Relaxed surfaces of Ca5Pt3 (I4/mcm)

Miller indices refer to the conventional cell with roughly a = 11.4 Å, c = 6.0 Å. A slab's termination, or an adsorbate's site, needn't be the most stable one. Unless it was free, the lattice is the bulk crystal's, which may come from another functional.

A (321) slab (40 Ca and 24 Pt atoms), relaxed in r2SCAN+rVV10:
64
Lattice="8.5599 0 0 3.4759 16.0097 0 0 0 24.9065" pbc="T T F"
Ca 1.145 2.114 7.163
Ca 9.117 15.198 7.249
Pt 3.43 4.394 7.847
Ca 8.653 9.728 7.816
Ca 6.586 12.711 7.759
Pt 6.978 7.468 7.881
Pt 6.234 15.692 7.909
Ca 6.445 4.521 8.105
Ca 9.602 6.102 8.382
Ca 3.231 11.004 8.374
Pt 7.231 1.441 8.719
Ca 4.351 1.814 8.793
Ca 4.298 7.311 8.807
Ca 3.62 14.714 8.772
Pt 5.961 9.962 8.89
Pt 9.364 12.866 8.867
Pt 10.417 8.864 10.002
Pt 4.981 12.465 10.243
Ca 3.284 4.239 10.537
Ca 0.94 1.634 10.619
Ca 7.441 7.699 10.557
Ca 6.762 14.814 10.582
Ca 7.691 11.298 10.781
Pt 8.937 4.852 10.988
Ca 9.83 15.882 11.123
Ca 4.508 9.707 11.392
Ca 10.839 12.492 11.389
Ca 6.531 3.371 11.621
Pt 3.858 1.685 11.717
Pt 3.994 14.842 11.73
Pt 5.039 6.372 11.752
Ca 2.254 6.716 11.955
Ca 9.781 9.294 12.951
Pt 8.042 1.168 13.177
Pt 6.997 9.637 13.155
Pt 8.178 14.325 13.19
Ca 5.504 12.639 13.286
Ca 1.197 3.518 13.518
Ca 7.528 6.302 13.514
Ca 2.206 0.127 13.784
Pt 3.098 11.158 13.918
Ca 4.345 4.712 14.125
Ca 5.273 1.195 14.324
Ca 4.594 8.311 14.35
Ca 11.096 14.376 14.287
Ca 8.751 11.771 14.369
Pt 7.054 3.545 14.663
Pt 1.619 7.145 14.905
Pt 2.672 3.143 16.04
Pt 6.074 6.048 16.017
Ca 8.415 1.296 16.134
Ca 7.738 8.699 16.1
Ca 7.685 14.196 16.114
Pt 4.805 14.569 16.187
Ca 8.805 5.006 16.533
Ca 2.434 9.908 16.524
Ca 5.591 11.488 16.802
Pt 5.801 0.317 16.997
Pt 5.058 8.542 17.026
Ca 5.45 3.298 17.148
Ca 3.383 6.281 17.09
Pt 8.606 11.616 17.059
Ca 2.919 0.812 17.657
Ca 10.89 13.895 17.744
